Relaxed surfaces of SrS3 (P-421m)

Miller indices refer to the conventional cell with roughly a = 6.6 Å, c = 3.9 Å. A slab's termination, or an adsorbate's site, needn't be the most stable one. Unless it was free, the lattice is the bulk crystal's, which may come from another functional.

A (101) slab (24 S and 8 Sr atoms), relaxed in r2SCAN:
32
Lattice="6.7517 0 0 0 7.8278 0 0 0 28.4371" pbc="T T F"
S 1.229 7.26 7.642
Sr 0.076 2.003 8.525
S 3.427 2.415 8.766
S 5.595 5.021 8.878
S 2.138 3.99 9.132
S 0.109 6.64 9.275
Sr 3.276 6.74 9.856
S 4.553 1.774 10.403
S 1.232 1.28 11.214
Sr 6.701 4.073 11.652
S 3.368 4.365 12.293
S 5.493 6.897 12.381
S 2.121 6.011 12.592
S 6.706 0.716 12.758
Sr 3.384 1.069 13.356
S 4.604 3.869 13.89
S 1.228 3.241 14.547
Sr 0.008 6.04 15.081
S 3.33 6.394 15.679
S 5.497 1.099 15.845
S 2.117 0.212 16.056
S 6.744 2.745 16.144
Sr 3.326 3.037 16.785
S 4.608 5.83 17.223
S 1.177 5.335 18.034
Sr 6.652 0.37 18.581
S 3.485 0.47 19.162
S 5.514 3.12 19.305
S 2.219 2.089 19.559
S 0.051 4.695 19.671
Sr 3.451 5.107 19.912
S 4.605 7.678 20.795

A (001) slab (18 S and 6 Sr atoms), relaxed in r2SCAN:
24
Lattice="6.7517 0 0 0 6.7517 0 0 0 27.0719" pbc="T T F"
S 2.145 1.231 7.814
S 4.607 5.521 7.814
S 3.376 0 8.963
Sr 0 0 9.52
Sr 3.376 3.376 9.52
S 0 3.376 10.228
S 5.501 2.125 11.315
S 1.251 4.626 11.315
S 2.128 1.247 11.739
S 4.623 5.504 11.739
S 3.376 0 12.845
Sr 0 0 13.536
Sr 3.376 3.376 13.536
S 0 3.376 14.227
S 5.504 2.128 15.333
S 1.247 4.623 15.333
S 2.125 1.251 15.756
S 4.626 5.501 15.756
S 3.376 0 16.844
Sr 0 0 17.552
Sr 3.376 3.376 17.552
S 0 3.376 18.108
S 5.521 2.145 19.258
S 1.231 4.607 19.258

A (111) slab (48 S and 16 Sr atoms), relaxed in r2SCAN with the first 26 atoms held:
64
Lattice="7.8278 0 0 3.8193 15.1338 0 0 0 27.5936" pbc="T T F"
Sr 6.731 0.844 11.955
S 3.839 2.282 12.037
Sr 1.815 4.628 11.955
S 7.512 7.055 12.037
Sr 4.727 8.411 11.955
S 9.663 9.849 12.037
Sr 7.639 12.194 11.955
S 5.508 14.622 12.037
S 2.203 1.317 12.889
S 8.027 8.884 12.889
S 6.858 3.759 13
S 4.853 11.326 13
S 2.703 6.957 13.797
S 8.526 14.523 13.797
S 4.339 5.697 14.07
S 10.162 13.264 14.07
Sr 4.727 2.387 15.004
Sr 7.639 6.17 15.004
Sr 2.722 9.954 15.004
Sr 5.634 13.737 15.004
S 7.512 1.031 15.085
S 1.835 3.825 15.085
S 5.508 8.597 15.085
S 7.658 11.392 15.085
S 8.027 2.859 15.938
S 6.022 10.426 15.938
S 4.536 11.604 7.791
S 6.151 10.328 7.884
S 1.066 2.128 7.954
S 5.875 0.769 8.908
S 1.607 5.503 8.904
S 3.775 8.231 8.947
S 7.616 13.122 8.944
Sr 4.913 14.472 9.023
Sr 3.664 2.799 9.092
Sr 9.803 10.653 9.093
Sr 6.812 6.956 9.152
S 6.855 9.836 9.824
S 2.177 7.258 9.87
S 8.151 14.901 9.874
S 1.046 2.161 10.056
S 4.744 5.345 10.613
S 10.559 13.013 10.769
S 6.395 4.098 10.986
S 4.361 11.736 11.016
S 4.892 5.292 16.023
S 10.694 12.849 16.042
S 8.649 8.497 16.937
S 2.686 0.802 17.068
S 2.448 7.186 17.187
S 8.202 14.697 17.253
Sr 7.392 0.174 17.903
Sr 2.776 4.133 17.912
Sr 5.555 7.743 18.008
Sr 8.307 11.565 18.02
S 5.46 2.59 18.076
S 7.65 5.363 18.069
S 3.381 10.243 18.263
S 5.466 12.975 18.32
S 6.103 4.342 19.006
S 2.98 6.79 19.138
S 8.798 14.241 19.182
S 4.703 11.358 19.37
S 6.31 10.127 19.768

A (100) slab (12 S and 4 Sr atoms), relaxed in r2SCAN:
16
Lattice="3.961 0 0 0 6.7517 0 0 0 28.0209" pbc="T T F"
S 1.963 5.229 7.654
S 3.08 6.583 8.733
Sr 3.881 3.546 9.214
S 1.997 1.198 9.975
S 1.83 4.712 11.157
Sr 3.888 0.138 12.218
S 0.722 3.435 12.384
S 1.848 2.158 13.558
S 2.113 5.534 14.463
S 3.239 0.059 15.637
Sr 0.073 3.514 15.803
S 2.131 1.336 16.864
S 1.964 4.573 18.046
Sr 0.08 0.17 18.807
S 0.881 3.207 19.288
S 1.998 1.853 20.367
